Relaxed structures: Ag3Sn with Pt on 4 of 18 Ag sites and Ga on 2 of 6 Sn sites

The cell and atoms relaxed within their starting symmetry. The learned potential PET-MAD chose the sites of any additives.

The crystal (Ag14Ga2Pt4Sn4), relaxed in r2SCAN:
{"group": "P-1", "cell": {"a": 6.948, "b": 7.906, "c": 9.057, "alpha": 107.02, "beta": 91.36, "gamma": 115.07}, "sites": [["Ag", "2i", 0.1443, 0.7015, 0.6902], ["Ag", "2i", 0.1537, 0.3418, 0.0873], ["Ag", "2i", 0.1796, 0.3377, 0.5353], ["Ag", "2i", 0.2158, 0.9946, 0.516], ["Ag", "2i", 0.3987, 0.3553, 0.8348], ["Ag", "2i", 0.4509, 0.3289, 0.2973], ["Ag", "2i", 0.4556, 0.9632, 0.2638], ["Ga", "2i", 0.2841, 0.6933, 0.9715], ["Pt", "2i", 0.0206, 0.641, 0.1957], ["Pt", "2i", 0.3115, 0.0419, 0.9905], ["Sn", "2i", 0.021, 0.9926, 0.2062], ["Sn", "2i", 0.3295, 0.6596, 0.4059]]}
